Relaxed structures from a DFT study of the reaction SiCl2(g) + H* → SiHCl2* (insertion in a surface bond) at a surface Si atom that is rebonded to a step on H-covered Si(001)-2×1 with rebonded SB steps

They can include metastable forms and reference structures, such as a clean host or a free molecule. Learned potentials proposed many of the starting structures, and made any amorphous part.

A slab (Cl2H92Si205), relaxed in r2SCAN+rVV10 with the first 128 atoms held:
299
Lattice="15.3748 0 0 0 30.7495 0 0 0 25" pbc="T T F"
H 1.922 0.789 6
H 5.766 0.789 6
H 9.609 0.789 6
H 13.453 0.789 6
H 1.922 3.055 6
H 5.766 3.055 6
H 9.609 3.055 6
H 13.453 3.055 6
H 1.922 4.633 6
H 5.766 4.633 6
H 9.609 4.633 6
H 13.453 4.633 6
H 1.922 6.899 6
H 5.766 6.899 6
H 9.609 6.899 6
H 13.453 6.899 6
H 1.922 8.476 6
H 5.766 8.476 6
H 9.609 8.476 6
H 13.453 8.476 6
H 1.922 10.742 6
H 5.766 10.742 6
H 9.609 10.742 6
H 13.453 10.742 6
H 1.922 12.32 6
H 5.766 12.32 6
H 9.609 12.32 6
H 13.453 12.32 6
H 1.922 14.586 6
H 5.766 14.586 6
H 9.609 14.586 6
H 13.453 14.586 6
H 1.922 16.164 6
H 5.766 16.164 6
H 9.609 16.164 6
H 13.453 16.164 6
H 1.922 18.43 6
H 5.766 18.43 6
H 9.609 18.43 6
H 13.453 18.43 6
H 1.922 20.007 6
H 5.766 20.007 6
H 9.609 20.007 6
H 13.453 20.007 6
H 1.922 22.273 6
H 5.766 22.273 6
H 9.609 22.273 6
H 13.453 22.273 6
H 1.922 23.851 6
H 5.766 23.851 6
H 9.609 23.851 6
H 13.453 23.851 6
H 1.922 26.117 6
H 5.766 26.117 6
H 9.609 26.117 6
H 13.453 26.117 6
H 1.922 27.695 6
H 5.766 27.695 6
H 9.609 27.695 6
H 13.453 27.695 6
H 1.922 29.961 6
H 5.766 29.961 6
H 9.609 29.961 6
H 13.453 29.961 6
Si 1.922 1.922 6.968
Si 5.766 1.922 6.968
Si 9.609 1.922 6.968
Si 13.453 1.922 6.968
Si 1.922 5.766 6.968
Si 5.766 5.766 6.968
Si 9.609 5.766 6.968
Si 13.453 5.766 6.968
Si 1.922 9.609 6.968
Si 5.766 9.609 6.968
Si 9.609 9.609 6.968
Si 13.453 9.609 6.968
Si 1.922 13.453 6.968
Si 5.766 13.453 6.968
Si 9.609 13.453 6.968
Si 13.453 13.453 6.968
Si 1.922 17.297 6.968
Si 5.766 17.297 6.968
Si 9.609 17.297 6.968
Si 13.453 17.297 6.968
Si 1.922 21.14 6.968
Si 5.766 21.14 6.968
Si 9.609 21.14 6.968
Si 13.453 21.14 6.968
Si 1.922 24.984 6.968
Si 5.766 24.984 6.968
Si 9.609 24.984 6.968
Si 13.453 24.984 6.968
Si 1.922 28.828 6.968
Si 5.766 28.828 6.968
Si 9.609 28.828 6.968
Si 13.453 28.828 6.968
Si 0 1.922 8.327
Si 3.844 1.922 8.327
Si 7.687 1.922 8.327
Si 11.531 1.922 8.327
Si 0 5.766 8.327
Si 3.844 5.766 8.327
Si 7.687 5.766 8.327
Si 11.531 5.766 8.327
Si 0 9.609 8.327
Si 3.844 9.609 8.327
Si 7.687 9.609 8.327
Si 11.531 9.609 8.327
Si 0 13.453 8.327
Si 3.844 13.453 8.327
Si 7.687 13.453 8.327
Si 11.531 13.453 8.327
Si 0 17.297 8.327
Si 3.844 17.297 8.327
Si 7.687 17.297 8.327
Si 11.531 17.297 8.327
Si 0 21.14 8.327
Si 3.844 21.14 8.327
Si 7.687 21.14 8.327
Si 11.531 21.14 8.327
Si 0 24.984 8.327
Si 3.844 24.984 8.327
Si 7.687 24.984 8.327
Si 11.531 24.984 8.327
Si 0 28.828 8.327
Si 3.844 28.828 8.327
Si 7.687 28.828 8.327
Si 11.531 28.828 8.327
Si 0 3.844 9.63
Si 3.842 3.844 9.63
Si 7.687 3.844 9.633
Si 11.531 3.844 9.63
Si 3.861 11.527 9.614
Si 7.668 11.526 9.616
Si 11.553 11.527 9.615
Si 15.355 11.527 9.616
Si 3.863 26.91 9.615
Si 7.668 26.91 9.616
Si 11.551 26.91 9.615
Si 15.355 26.911 9.615
Si 3.868 15.381 9.669
Si 7.662 15.381 9.669
Si 11.556 15.381 9.669
Si 15.35 15.381 9.668
Si 3.876 19.219 9.711
Si 7.655 19.219 9.711
Si 11.564 19.219 9.71
Si 15.342 19.219 9.71
Si 3.869 23.056 9.669
Si 7.662 23.057 9.669
Si 11.556 23.057 9.669
Si 15.35 23.056 9.669
Si 3.844 7.716 9.793
Si 7.685 7.717 9.799
Si 11.534 7.716 9.793
Si 15.373 7.718 9.796
Si 3.844 30.718 9.793
Si 7.685 30.718 9.794
Si 11.534 30.718 9.793
Si 15.373 30.718 9.793
Si 1.921 3.843 10.944
Si 5.763 3.841 10.947
Si 9.611 3.843 10.947
Si 13.453 3.843 10.945
Si 1.921 11.497 10.869
Si 9.612 11.503 10.868
Si 1.922 26.939 10.868
Si 9.609 26.939 10.868
Si 5.763 11.584 10.956
Si 13.453 11.581 10.959
Si 1.921 15.382 10.953
Si 9.609 15.385 10.953
Si 1.922 19.219 11.006
Si 9.61 19.221 11.005
Si 1.922 23.056 10.953
Si 9.609 23.057 10.952
Si 5.765 26.856 10.957
Si 13.453 26.857 10.957
Si 5.765 15.432 11.073
Si 13.453 15.429 11.073
Si 5.765 23.009 11.073
Si 13.453 23.009 11.073
Si 1.923 7.756 11.236
Si 5.761 7.774 11.246
Si 9.614 7.755 11.235
Si 13.452 7.777 11.247
Si 5.765 19.22 11.174
Si 13.453 19.22 11.174
Si 1.921 30.678 11.233
Si 5.763 30.654 11.241
Si 9.611 30.674 11.23
Si 13.454 30.658 11.244
Si 1.921 13.395 12.16
Si 9.61 13.398 12.163
Si 1.922 25.043 12.161
Si 9.609 25.044 12.161
Si 5.763 13.473 12.339
Si 13.454 13.472 12.338
Si 1.922 17.27 12.304
Si 9.61 17.273 12.304
Si 1.922 21.168 12.304
Si 9.609 21.17 12.303
Si 5.765 24.967 12.338
Si 13.453 24.967 12.338
Si 1.92 2.008 12.427
Si 5.76 1.996 12.423
Si 9.614 2.003 12.425
Si 13.454 2.001 12.425
Si 1.922 5.675 12.43
Si 5.752 5.684 12.433
Si 9.621 5.679 12.436
Si 13.452 5.682 12.428
Si 1.922 9.849 12.526
Si 9.629 9.845 12.515
Si 5.746 9.873 12.548
Si 1.922 28.587 12.525
Si 9.609 28.587 12.524
Si 13.452 9.881 12.56
Si 5.765 17.275 12.557
Si 13.454 17.274 12.555
Si 5.766 21.166 12.556
Si 13.453 21.166 12.556
Si 5.765 28.556 12.558
Si 13.453 28.557 12.559
Si 3.843 2.631 13.642
Si 7.685 2.612 13.633
Si 11.535 2.632 13.642
Si 15.373 2.636 13.641
Si 7.685 5.034 13.615
Si 15.373 5.048 13.643
Si 0.063 13.134 13.567
Si 3.779 13.136 13.567
Si 11.47 13.139 13.568
Si 7.75 13.156 13.572
Si 0.062 25.303 13.567
Si 3.781 25.303 13.567
Si 7.75 25.305 13.567
Si 11.469 25.304 13.567
Si 3.839 5.041 13.654
Si 11.539 5.042 13.654
Si 0.024 10.635 13.737
Si 3.816 10.639 13.743
Si 7.71 10.624 13.685
Si 11.511 10.642 13.744
Si 0.024 27.802 13.736
Si 3.819 27.802 13.736
Si 7.711 27.803 13.736
Si 11.507 27.802 13.736
Si 0.116 17.181 13.804
Si 3.728 17.182 13.805
Si 7.804 17.19 13.803
Si 11.417 17.185 13.804
Si 0.116 21.257 13.803
Si 3.728 21.257 13.804
Si 7.803 21.26 13.803
Si 11.416 21.259 13.803
Si 7.691 7.872 14.705
Si 0.711 15.068 14.901
Si 3.132 15.068 14.901
Si 8.402 15.082 14.904
Si 10.823 15.073 14.902
Si 0.711 23.371 14.901
Si 3.132 23.37 14.901
Si 8.399 23.373 14.901
Si 10.82 23.372 14.901
H -0.001 2.108 15.038
H 3.842 2.099 15.037
H 7.687 2.1 15.036
H 11.534 2.099 15.038
H -0.001 5.573 15.04
Si 0.714 19.219 14.981
Si 3.129 19.22 14.981
Si 8.403 19.225 14.982
Si 10.818 19.222 14.981
H 7.683 5.479 15.053
H 3.833 5.56 15.051
H 11.545 5.56 15.052
H 0.039 10.145 15.147
H 7.723 10.147 15.119
H 0.04 28.293 15.146
H 3.804 28.293 15.146
H 7.727 28.295 15.145
H 11.49 28.294 15.145
H 3.802 10.151 15.151
H 11.495 10.155 15.153
Cl 6.046 7.841 16.012
Cl 9.336 7.815 16.011
H 0.225 15.068 16.313
H 3.618 15.067 16.314
H 7.914 15.078 16.316
H 11.309 15.073 16.314
H 0.226 23.37 16.313
H 3.618 23.37 16.313
H 7.913 23.372 16.313
H 11.306 23.371 16.313
H 0.219 19.219 16.39
H 3.623 19.22 16.39
H 7.908 19.223 16.391
H 11.313 19.222 16.39

A slab (Cl2H92Si205), relaxed in r2SCAN+rVV10 with the first 128 atoms held:
299
Lattice="15.3748 0 0 0 30.7495 0 0 0 25" pbc="T T F"
H 1.922 0.789 6
H 5.766 0.789 6
H 9.609 0.789 6
H 13.453 0.789 6
H 1.922 3.055 6
H 5.766 3.055 6
H 9.609 3.055 6
H 13.453 3.055 6
H 1.922 4.633 6
H 5.766 4.633 6
H 9.609 4.633 6
H 13.453 4.633 6
H 1.922 6.899 6
H 5.766 6.899 6
H 9.609 6.899 6
H 13.453 6.899 6
H 1.922 8.476 6
H 5.766 8.476 6
H 9.609 8.476 6
H 13.453 8.476 6
H 1.922 10.742 6
H 5.766 10.742 6
H 9.609 10.742 6
H 13.453 10.742 6
H 1.922 12.32 6
H 5.766 12.32 6
H 9.609 12.32 6
H 13.453 12.32 6
H 1.922 14.586 6
H 5.766 14.586 6
H 9.609 14.586 6
H 13.453 14.586 6
H 1.922 16.164 6
H 5.766 16.164 6
H 9.609 16.164 6
H 13.453 16.164 6
H 1.922 18.43 6
H 5.766 18.43 6
H 9.609 18.43 6
H 13.453 18.43 6
H 1.922 20.007 6
H 5.766 20.007 6
H 9.609 20.007 6
H 13.453 20.007 6
H 1.922 22.273 6
H 5.766 22.273 6
H 9.609 22.273 6
H 13.453 22.273 6
H 1.922 23.851 6
H 5.766 23.851 6
H 9.609 23.851 6
H 13.453 23.851 6
H 1.922 26.117 6
H 5.766 26.117 6
H 9.609 26.117 6
H 13.453 26.117 6
H 1.922 27.695 6
H 5.766 27.695 6
H 9.609 27.695 6
H 13.453 27.695 6
H 1.922 29.961 6
H 5.766 29.961 6
H 9.609 29.961 6
H 13.453 29.961 6
Si 1.922 1.922 6.968
Si 5.766 1.922 6.968
Si 9.609 1.922 6.968
Si 13.453 1.922 6.968
Si 1.922 5.766 6.968
Si 5.766 5.766 6.968
Si 9.609 5.766 6.968
Si 13.453 5.766 6.968
Si 1.922 9.609 6.968
Si 5.766 9.609 6.968
Si 9.609 9.609 6.968
Si 13.453 9.609 6.968
Si 1.922 13.453 6.968
Si 5.766 13.453 6.968
Si 9.609 13.453 6.968
Si 13.453 13.453 6.968
Si 1.922 17.297 6.968
Si 5.766 17.297 6.968
Si 9.609 17.297 6.968
Si 13.453 17.297 6.968
Si 1.922 21.14 6.968
Si 5.766 21.14 6.968
Si 9.609 21.14 6.968
Si 13.453 21.14 6.968
Si 1.922 24.984 6.968
Si 5.766 24.984 6.968
Si 9.609 24.984 6.968
Si 13.453 24.984 6.968
Si 1.922 28.828 6.968
Si 5.766 28.828 6.968
Si 9.609 28.828 6.968
Si 13.453 28.828 6.968
Si 0 1.922 8.327
Si 3.844 1.922 8.327
Si 7.687 1.922 8.327
Si 11.531 1.922 8.327
Si 0 5.766 8.327
Si 3.844 5.766 8.327
Si 7.687 5.766 8.327
Si 11.531 5.766 8.327
Si 0 9.609 8.327
Si 3.844 9.609 8.327
Si 7.687 9.609 8.327
Si 11.531 9.609 8.327
Si 0 13.453 8.327
Si 3.844 13.453 8.327
Si 7.687 13.453 8.327
Si 11.531 13.453 8.327
Si 0 17.297 8.327
Si 3.844 17.297 8.327
Si 7.687 17.297 8.327
Si 11.531 17.297 8.327
Si 0 21.14 8.327
Si 3.844 21.14 8.327
Si 7.687 21.14 8.327
Si 11.531 21.14 8.327
Si 0 24.984 8.327
Si 3.844 24.984 8.327
Si 7.687 24.984 8.327
Si 11.531 24.984 8.327
Si 0 28.828 8.327
Si 3.844 28.828 8.327
Si 7.687 28.828 8.327
Si 11.531 28.828 8.327
Si 0 3.844 9.63
Si 3.843 3.844 9.63
Si 7.688 3.844 9.63
Si 11.531 3.844 9.63
Si 3.861 11.526 9.615
Si 7.668 11.526 9.618
Si 11.552 11.525 9.616
Si 15.355 11.527 9.614
Si 3.863 26.911 9.616
Si 7.668 26.911 9.616
Si 11.551 26.911 9.616
Si 15.355 26.911 9.616
Si 3.867 15.382 9.668
Si 7.663 15.38 9.67
Si 11.558 15.382 9.668
Si 15.35 15.381 9.669
Si 3.876 19.219 9.711
Si 7.655 19.219 9.711
Si 11.564 19.219 9.711
Si 15.342 19.218 9.711
Si 3.869 23.057 9.669
Si 7.662 23.057 9.669
Si 11.556 23.057 9.669
Si 15.35 23.057 9.669
Si 3.843 7.717 9.793
Si 7.685 7.718 9.793
Si 11.536 7.717 9.793
Si 15.373 7.717 9.793
Si 3.846 30.719 9.795
Si 7.685 30.719 9.795
Si 11.533 30.719 9.795
Si 15.373 30.719 9.795
Si 1.922 3.843 10.944
Si 5.765 3.842 10.944
Si 9.609 3.842 10.944
Si 13.453 3.843 10.944
Si 1.92 11.499 10.869
Si 9.61 11.502 10.873
Si 1.922 26.94 10.869
Si 9.609 26.94 10.869
Si 5.764 11.585 10.959
Si 13.454 11.582 10.958
Si 1.921 15.381 10.954
Si 9.612 15.386 10.952
Si 1.922 19.218 11.007
Si 9.61 19.219 11.006
Si 1.922 23.056 10.953
Si 9.609 23.057 10.952
Si 5.766 26.857 10.958
Si 13.453 26.857 10.958
Si 5.762 15.433 11.071
Si 13.453 15.429 11.075
Si 5.765 23.009 11.073
Si 13.453 23.009 11.073
Si 1.92 7.757 11.234
Si 5.763 7.77 11.24
Si 9.611 7.75 11.23
Si 13.454 7.777 11.245
Si 5.765 19.219 11.174
Si 13.453 19.218 11.175
Si 1.922 30.679 11.234
Si 5.766 30.659 11.245
Si 9.609 30.679 11.234
Si 13.453 30.659 11.245
Si 1.923 13.395 12.163
Si 9.615 13.401 12.163
Si 1.922 25.043 12.161
Si 9.609 25.044 12.16
Si 5.756 13.478 12.338
Si 13.45 13.472 12.341
Si 1.923 17.269 12.306
Si 9.611 17.273 12.306
Si 1.922 21.167 12.304
Si 9.61 21.169 12.303
Si 5.766 24.967 12.338
Si 13.453 24.966 12.338
Si 1.922 2.009 12.428
Si 5.765 2.003 12.427
Si 9.609 2.009 12.429
Si 13.453 2.003 12.426
Si 1.921 5.678 12.428
Si 5.765 5.681 12.427
Si 9.61 5.675 12.429
Si 13.453 5.684 12.426
Si 1.921 9.849 12.522
Si 9.632 9.837 12.526
Si 1.922 28.588 12.525
Si 9.609 28.588 12.525
Si 5.744 9.869 12.555
Si 13.454 9.879 12.556
Si 5.766 17.275 12.558
Si 13.451 17.273 12.559
Si 5.766 21.165 12.556
Si 13.453 21.165 12.556
Si 5.766 28.557 12.559
Si 13.453 28.557 12.559
Si -0.001 2.638 13.642
Si 3.845 2.638 13.642
Si 7.686 2.638 13.642
Si 11.533 2.638 13.642
Si 3.844 5.049 13.643
Si 7.686 5.049 13.642
Si 11.534 5.049 13.642
Si 15.373 5.049 13.642
Si 7.709 10.69 13.635
Si 0.062 13.135 13.567
Si 3.778 13.133 13.576
Si 11.469 13.136 13.578
Si 7.746 13.177 13.558
Si 0.063 25.303 13.567
Si 3.781 25.303 13.567
Si 7.75 25.304 13.567
Si 11.469 25.303 13.567
Si 0.024 10.635 13.735
Si 3.809 10.638 13.746
Si 11.52 10.639 13.747
Si 0.024 27.802 13.736
Si 3.82 27.802 13.736
Si 7.711 27.802 13.736
Si 11.508 27.802 13.736
Si 0.116 17.18 13.805
Si 3.729 17.179 13.806
Si 7.804 17.186 13.805
Si 11.415 17.179 13.809
Si 0.116 21.256 13.804
Si 3.728 21.256 13.804
Si 7.804 21.259 13.803
Si 11.415 21.257 13.804
Si 0.712 15.067 14.903
Si 3.133 15.066 14.908
Si 8.395 15.083 14.916
Si 10.816 15.069 14.913
Si 0.712 23.369 14.9
Si 3.132 23.369 14.9
Si 8.399 23.371 14.9
Si 10.82 23.37 14.9
H -0.001 2.112 15.039
H 3.844 2.112 15.039
H 7.686 2.113 15.04
H 11.532 2.112 15.039
H -0.001 5.576 15.039
H 3.844 5.576 15.04
H 7.687 5.578 15.039
H 11.532 5.576 15.04
Si 0.715 19.218 14.981
Si 3.129 19.218 14.981
Si 8.402 19.224 14.98
Si 10.816 19.22 14.981
H 0.04 10.141 15.143
H 3.785 10.13 15.146
H 11.516 10.13 15.147
H 7.709 10.184 15.133
H 0.039 28.293 15.146
H 3.804 28.294 15.146
H 7.727 28.294 15.146
H 11.492 28.294 15.146
H 0.223 15.067 16.315
H 3.621 15.064 16.32
H 7.89 15.077 16.318
H 11.307 15.066 16.323
H 0.227 23.369 16.313
H 3.617 23.37 16.313
H 7.914 23.371 16.313
H 11.305 23.371 16.313
H 0.221 19.219 16.39
H 3.623 19.219 16.391
H 7.907 19.223 16.389
H 11.31 19.223 16.391
Cl 6.059 12.107 16.551
Cl 9.321 12.009 16.698
Si 7.638 10.723 16.877

A slab (Cl2H92Si205), relaxed in r2SCAN+rVV10 with the first 128 atoms held:
299
Lattice="15.3748 0 0 0 30.7495 0 0 0 25" pbc="T T F"
H 1.922 0.789 6
H 5.766 0.789 6
H 9.609 0.789 6
H 13.453 0.789 6
H 1.922 3.055 6
H 5.766 3.055 6
H 9.609 3.055 6
H 13.453 3.055 6
H 1.922 4.633 6
H 5.766 4.633 6
H 9.609 4.633 6
H 13.453 4.633 6
H 1.922 6.899 6
H 5.766 6.899 6
H 9.609 6.899 6
H 13.453 6.899 6
H 1.922 8.476 6
H 5.766 8.476 6
H 9.609 8.476 6
H 13.453 8.476 6
H 1.922 10.742 6
H 5.766 10.742 6
H 9.609 10.742 6
H 13.453 10.742 6
H 1.922 12.32 6
H 5.766 12.32 6
H 9.609 12.32 6
H 13.453 12.32 6
H 1.922 14.586 6
H 5.766 14.586 6
H 9.609 14.586 6
H 13.453 14.586 6
H 1.922 16.164 6
H 5.766 16.164 6
H 9.609 16.164 6
H 13.453 16.164 6
H 1.922 18.43 6
H 5.766 18.43 6
H 9.609 18.43 6
H 13.453 18.43 6
H 1.922 20.007 6
H 5.766 20.007 6
H 9.609 20.007 6
H 13.453 20.007 6
H 1.922 22.273 6
H 5.766 22.273 6
H 9.609 22.273 6
H 13.453 22.273 6
H 1.922 23.851 6
H 5.766 23.851 6
H 9.609 23.851 6
H 13.453 23.851 6
H 1.922 26.117 6
H 5.766 26.117 6
H 9.609 26.117 6
H 13.453 26.117 6
H 1.922 27.695 6
H 5.766 27.695 6
H 9.609 27.695 6
H 13.453 27.695 6
H 1.922 29.961 6
H 5.766 29.961 6
H 9.609 29.961 6
H 13.453 29.961 6
Si 1.922 1.922 6.968
Si 5.766 1.922 6.968
Si 9.609 1.922 6.968
Si 13.453 1.922 6.968
Si 1.922 5.766 6.968
Si 5.766 5.766 6.968
Si 9.609 5.766 6.968
Si 13.453 5.766 6.968
Si 1.922 9.609 6.968
Si 5.766 9.609 6.968
Si 9.609 9.609 6.968
Si 13.453 9.609 6.968
Si 1.922 13.453 6.968
Si 5.766 13.453 6.968
Si 9.609 13.453 6.968
Si 13.453 13.453 6.968
Si 1.922 17.297 6.968
Si 5.766 17.297 6.968
Si 9.609 17.297 6.968
Si 13.453 17.297 6.968
Si 1.922 21.14 6.968
Si 5.766 21.14 6.968
Si 9.609 21.14 6.968
Si 13.453 21.14 6.968
Si 1.922 24.984 6.968
Si 5.766 24.984 6.968
Si 9.609 24.984 6.968
Si 13.453 24.984 6.968
Si 1.922 28.828 6.968
Si 5.766 28.828 6.968
Si 9.609 28.828 6.968
Si 13.453 28.828 6.968
Si 0 1.922 8.327
Si 3.844 1.922 8.327
Si 7.687 1.922 8.327
Si 11.531 1.922 8.327
Si 0 5.766 8.327
Si 3.844 5.766 8.327
Si 7.687 5.766 8.327
Si 11.531 5.766 8.327
Si 0 9.609 8.327
Si 3.844 9.609 8.327
Si 7.687 9.609 8.327
Si 11.531 9.609 8.327
Si 0 13.453 8.327
Si 3.844 13.453 8.327
Si 7.687 13.453 8.327
Si 11.531 13.453 8.327
Si 0 17.297 8.327
Si 3.844 17.297 8.327
Si 7.687 17.297 8.327
Si 11.531 17.297 8.327
Si 0 21.14 8.327
Si 3.844 21.14 8.327
Si 7.687 21.14 8.327
Si 11.531 21.14 8.327
Si 0 24.984 8.327
Si 3.844 24.984 8.327
Si 7.687 24.984 8.327
Si 11.531 24.984 8.327
Si 0 28.828 8.327
Si 3.844 28.828 8.327
Si 7.687 28.828 8.327
Si 11.531 28.828 8.327
Si -0.001 3.844 9.63
Si 3.843 3.844 9.63
Si 7.689 3.844 9.631
Si 11.53 3.844 9.631
Si 3.857 11.527 9.611
Si 7.674 11.525 9.618
Si 11.547 11.525 9.619
Si 15.357 11.528 9.611
Si 3.863 26.91 9.615
Si 7.668 26.911 9.616
Si 11.551 26.911 9.615
Si 15.355 26.911 9.615
Si 3.867 15.381 9.667
Si 7.664 15.381 9.669
Si 11.557 15.381 9.669
Si 15.35 15.381 9.668
Si 3.877 19.218 9.711
Si 7.655 19.218 9.711
Si 11.564 19.218 9.711
Si 15.341 19.218 9.711
Si 3.869 23.056 9.669
Si 7.663 23.056 9.669
Si 11.556 23.056 9.669
Si 15.35 23.056 9.669
Si -0.002 7.717 9.793
Si 3.842 7.715 9.791
Si 7.69 7.718 9.795
Si 11.533 7.718 9.796
Si 3.845 30.719 9.794
Si 7.685 30.719 9.795
Si 11.533 30.719 9.795
Si 15.373 30.719 9.795
Si 1.921 3.843 10.944
Si 5.765 3.842 10.944
Si 9.609 3.847 10.949
Si 13.452 3.845 10.945
Si 1.92 11.497 10.869
Si 9.609 11.488 10.889
Si 5.763 11.59 10.945
Si 13.457 11.586 10.949
Si 1.922 26.94 10.869
Si 9.609 26.94 10.869
Si 1.921 15.382 10.953
Si 9.611 15.381 10.954
Si 1.922 19.219 11.006
Si 9.61 19.217 11.007
Si 1.922 23.056 10.953
Si 9.609 23.056 10.953
Si 5.766 26.857 10.957
Si 13.453 26.857 10.958
Si 5.764 15.436 11.069
Si 13.454 15.431 11.073
Si 5.765 23.009 11.073
Si 13.453 23.009 11.073
Si 1.921 7.755 11.234
Si 5.763 7.764 11.233
Si 9.611 7.751 11.244
Si 13.455 7.776 11.241
Si 5.766 19.219 11.175
Si 13.453 19.218 11.175
Si 1.922 30.679 11.234
Si 5.765 30.659 11.245
Si 9.609 30.68 11.234
Si 13.453 30.66 11.245
Si 1.919 13.395 12.16
Si 9.617 13.396 12.166
Si 1.922 25.043 12.161
Si 9.609 25.043 12.161
Si 5.758 13.478 12.331
Si 13.452 13.473 12.335
Si 1.922 17.27 12.304
Si 9.611 17.268 12.308
Si 1.922 21.168 12.304
Si 9.609 21.167 12.304
Si 5.765 24.967 12.338
Si 13.453 24.967 12.338
Si 1.921 2.01 12.428
Si 5.765 2.002 12.426
Si 9.609 2.01 12.43
Si 13.452 2.004 12.427
Si 1.921 5.676 12.429
Si 5.766 5.679 12.429
Si 9.608 5.676 12.442
Si 13.451 5.684 12.428
Si 1.92 9.847 12.525
Si 5.74 9.868 12.525
Si 13.459 9.881 12.538
Si 1.922 28.588 12.525
Si 9.609 28.588 12.525
Si 9.637 9.83 12.56
Si 5.766 17.274 12.559
Si 13.452 17.273 12.558
Si 5.766 21.165 12.556
Si 13.453 21.165 12.556
Si 5.766 28.557 12.559
Si 13.453 28.558 12.559
Si 3.845 2.637 13.641
Si 7.685 2.637 13.642
Si 11.533 2.639 13.644
Si 15.372 2.639 13.641
Si 3.844 5.048 13.642
Si 15.372 5.05 13.643
Si 7.689 10.678 13.631
Si 0.061 13.133 13.565
Si 3.779 13.137 13.566
Si 11.475 13.132 13.575
Si 7.743 13.166 13.56
Si 0.062 25.303 13.567
Si 3.781 25.303 13.567
Si 7.75 25.304 13.567
Si 11.468 25.303 13.567
Si 7.683 5.048 13.652
Si 11.534 5.051 13.652
Si 0.02 10.634 13.731
Si 3.819 10.639 13.732
Si 0.024 27.802 13.736
Si 3.82 27.802 13.736
Si 7.711 27.802 13.736
Si 11.507 27.802 13.736
Si 11.545 10.642 13.751
Si 0.115 17.18 13.804
Si 3.728 17.181 13.804
Si 7.805 17.181 13.808
Si 11.415 17.177 13.81
Si 0.116 21.256 13.804
Si 3.728 21.257 13.804
Si 7.804 21.257 13.804
Si 11.415 21.256 13.804
Si 0.71 15.066 14.901
Si 3.131 15.068 14.902
Si 8.404 15.073 14.917
Si 10.825 15.061 14.911
Si 0.711 23.37 14.9
Si 3.132 23.37 14.9
Si 8.399 23.371 14.901
Si 10.82 23.37 14.9
H -0.001 2.112 15.039
H 3.844 2.111 15.039
H 7.685 2.107 15.038
H 11.533 2.109 15.04
H 0 5.576 15.04
H 3.844 5.575 15.04
H 11.538 5.574 15.049
Si 0.714 19.218 14.981
Si 3.129 19.219 14.981
Si 8.403 19.221 14.982
Si 10.817 19.219 14.982
H 7.674 5.565 15.051
H 0.028 10.14 15.139
H 3.825 10.14 15.138
H 7.523 10.181 15.114
H 11.619 10.152 15.148
H 0.04 28.293 15.146
H 3.804 28.293 15.146
H 7.727 28.293 15.145
H 11.491 28.293 15.146
Cl 9.467 8.263 15.982
H 0.225 15.065 16.313
H 3.618 15.065 16.314
H 7.906 15.061 16.324
H 11.31 15.062 16.323
H 0.226 23.37 16.313
H 3.618 23.369 16.313
H 7.913 23.37 16.313
H 11.305 23.37 16.313
H 0.22 19.218 16.39
H 3.623 19.219 16.391
H 7.908 19.22 16.391
H 11.311 19.22 16.392
Si 8.198 9.787 16.737
Cl 9.468 11.497 16.72
